Relaxed structures: Na2TiO3

Films of Na2TiO3 with (001) faces were cut to different thicknesses. Each has the bulk's composition, and bare surfaces. The in-plane lattice was held at the bulk's, and all atoms relaxed.

Na2TiO3 (C2/c), relaxed in HSE06 (VASP):
{"group": "C2/c", "cell": {"a": 9.929, "b": 6.47, "c": 5.525, "beta": 115.48}, "sites": [["Na", "8f", 0.1651, 0.0825, 0.0634], ["O", "4e", 0, 0.1441, 0.25], ["O", "8f", 0.1351, 0.4493, 0.0643], ["Ti", "4e", 0, 0.4165, 0.25]]}

Na2TiO3 (C2/c), relaxed in PBEsol (VASP):
{"group": "C2/c", "cell": {"a": 9.913, "b": 6.459, "c": 5.523, "beta": 115.51}, "sites": [["Na", "8f", 0.165, 0.083, 0.0635], ["O", "4e", 0, 0.142, 0.25], ["O", "8f", 0.1361, 0.4488, 0.0656], ["Ti", "4e", 0, 0.4165, 0.25]]}

The (001) surface of Na2TiO3 (C2/c), 5.0 Å film, relaxed in HSE06 (VASP):
12
Lattice="5.9255 0 0 -2.3938 5.4205 0 0 0 17.3515" pbc="T T F"
Na -1.535 3.852 6.387
O 2.58 2.315 6.646
Na 3.726 0.7 7.624
O 0.274 4.052 7.7
Ti 1.999 3.29 7.966
O 3.099 4.662 8.063
O 4.362 2.059 9.289
Ti -0.463 3.431 9.386
Na 0.204 0.601 9.728
O 1.262 2.669 9.651
O -1.045 4.406 10.706
Na 3.071 2.869 10.965

The (001) surface of Na2TiO3 (C2/c), 5.0 Å film, relaxed in PBEsol (VASP):
12
Lattice="5.9159 0 0 -2.3899 5.4117 0 0 0 17.3515" pbc="T T F"
Na -1.511 3.825 6.391
O 2.596 2.305 6.647
Na 3.762 0.673 7.582
O 0.325 4.046 7.678
Ti 2.035 3.256 8.008
O 3.163 4.631 8.114
O 4.286 2.079 9.238
Ti -0.502 3.455 9.343
O 1.209 2.665 9.673
Na 0.162 0.626 9.769
O -1.063 4.406 10.705
Na 3.044 2.885 10.96

The (001) surface of Na2TiO3 (C2/c), 5.0 Å film, relaxed in r2SCAN (VASP):
12
Lattice="5.8945 0.0055 0 -2.3762 5.3943 0 0 0 17.3515" pbc="T T F"
Na -1.481 3.838 6.373
O 2.612 2.305 6.641
Na 3.781 0.666 7.554
O 0.353 4.042 7.673
Ti 2.063 3.232 8.026
O 3.2 4.613 8.133
O 4.228 2.085 9.219
Ti -0.529 3.461 9.325
O 1.181 2.65 9.678
Na 0.129 0.633 9.797
O -1.078 4.388 10.711
Na 3.015 2.855 10.978

The (001) surface of Na2TiO3 (C2/c), 7.5 Å film, relaxed in HSE06 (VASP):
18
Lattice="5.9255 0 0 -2.3938 5.4205 0 0 0 19.8437" pbc="T T F"
Na 4.178 3.906 6.291
O 2.336 2.405 6.525
O 2.585 5.041 7.459
Ti 1.635 3.565 7.628
O -0.193 3.9 8.024
Na 3.642 1.295 8.071
Na 0.692 0.407 8.746
O 1.722 2.724 9.299
O 4.943 1.766 9.922
Ti -0.045 3.204 9.922
O -1.198 4.626 10.545
Na 3.024 2.748 11.098
Na 5.038 0.385 11.773
O 0.651 3.35 11.819
Ti -0.393 4.886 12.216
O 2.967 0.931 12.385
O -1.738 5.059 13.318
Na 1.285 1.93 13.553

The (001) surface of Na2TiO3 (C2/c), 7.5 Å film, relaxed in PBEsol (VASP):
18
Lattice="5.9159 0 0 -2.3899 5.4117 0 0 0 19.8437" pbc="T T F"
Na 4.181 3.887 6.299
O 2.337 2.389 6.523
O 2.599 5.037 7.464
Ti 1.638 3.557 7.636
O -0.191 3.91 8.034
Na 3.623 1.276 8.087
Na 0.699 0.424 8.748
O 1.728 2.702 9.302
O 4.929 1.753 9.922
Ti -0.042 3.203 9.922
O -1.215 4.62 10.542
Na 3.032 2.758 11.096
Na 5.02 0.365 11.757
O 0.664 3.353 11.81
Ti -0.397 4.883 12.208
O 2.958 0.948 12.38
O -1.748 5.05 13.32
Na 1.267 1.93 13.544

The (001) surface of Na2TiO3 (C2/c), 7.5 Å film, relaxed in r2SCAN (VASP):
18
Lattice="5.8945 0.0055 0 -2.3762 5.3943 0 0 0 19.8437" pbc="T T F"
Na 4.173 3.905 6.287
O 2.343 2.404 6.493
O 2.593 5.036 7.472
Ti 1.635 3.553 7.62
O -0.195 3.924 8.041
Na 3.584 1.278 8.092
Na 0.696 0.406 8.767
O 1.719 2.657 9.275
O 4.904 1.74 9.922
Ti -0.045 3.185 9.922
O -1.24 4.586 10.569
Na 3.008 2.746 11.077
Na 5.016 0.345 11.752
O 0.692 3.346 11.803
Ti -0.387 4.87 12.224
O 2.959 0.952 12.372
O -1.724 5.054 13.351
Na 1.286 1.94 13.557

The (001) surface of Na2TiO3 (C2/c), 10.0 Å film, relaxed in HSE06 (VASP):
24
Lattice="5.9255 0 0 -2.3938 5.4205 0 0 0 22.3359" pbc="T T F"
Na -1.726 4.044 6.328
O 2.366 2.533 6.438
Ti 1.652 3.59 7.634
O 2.628 5.057 7.599
Na 3.631 1.324 8.005
O -0.166 4.038 8.094
Na 0.73 0.403 8.906
O 1.704 2.613 9.208
O 4.947 1.774 9.917
Ti -0.067 3.242 9.919
O -1.314 4.463 10.733
Na 3.01 2.59 11.007
Na 4.849 0.011 11.329
O 0.854 3.558 11.603
O 2.912 0.827 12.419
Ti -0.393 4.779 12.417
O -2.164 5.409 13.128
Na 1.204 2.198 13.43
O -0.294 3.984 14.242
Na 4.228 1.277 14.331
O 2.837 2.964 14.737
Ti 3.813 4.431 14.702
O 5.493 0.068 15.898
Na 1.266 3.977 16.008

The (001) surface of Na2TiO3 (C2/c), 10.0 Å film, relaxed in PBEsol (VASP):
24
Lattice="5.9159 0 0 -2.3899 5.4117 0 0 0 22.3359" pbc="T T F"
Na -1.709 4.053 6.334
O 2.38 2.538 6.439
Ti 1.662 3.599 7.646
O 2.649 5.07 7.609
Na 3.637 1.337 8.008
O -0.161 4.047 8.097
Na 0.75 0.42 8.919
O 1.719 2.616 9.219
O 4.939 1.764 9.915
Ti -0.063 3.246 9.917
O -1.32 4.458 10.731
Na 3.02 2.594 11.02
Na 4.826 0.003 11.316
O 0.861 3.55 11.605
O 2.907 0.833 12.421
Ti -0.397 4.763 12.419
O -2.178 5.393 13.117
Na 1.18 2.177 13.417
O -0.298 3.961 14.239
Na 4.21 1.26 14.328
O 2.808 2.938 14.727
Ti 3.794 4.409 14.69
O 5.466 0.058 15.897
Na 1.249 3.956 16.002

The (001) surface of Na2TiO3 (C2/c), 10.0 Å film, relaxed in r2SCAN (VASP):
24
Lattice="5.8945 0.0055 0 -2.3762 5.3943 0 0 0 22.3359" pbc="T T F"
Na -1.682 4.028 6.325
O 2.389 2.515 6.422
Ti 1.666 3.572 7.629
O 2.647 5.046 7.596
Na 3.587 1.295 8.025
O -0.156 4.047 8.1
Na 0.732 0.398 8.916
O 1.712 2.569 9.199
O 4.912 1.749 9.91
Ti -0.06 3.223 9.915
O -1.327 4.437 10.74
Na 3.001 2.588 11.005
Na 4.819 0.009 11.331
O 0.877 3.549 11.596
O 2.908 0.848 12.426
Ti -0.391 4.762 12.421
O 0.213 0.023 13.137
Na 1.194 2.193 13.42
O -0.294 3.938 14.236
Na 4.234 1.302 14.311
O 2.797 2.945 14.74
Ti 3.778 4.419 14.707
O 5.431 0.081 15.914
Na 1.232 3.957 16.011
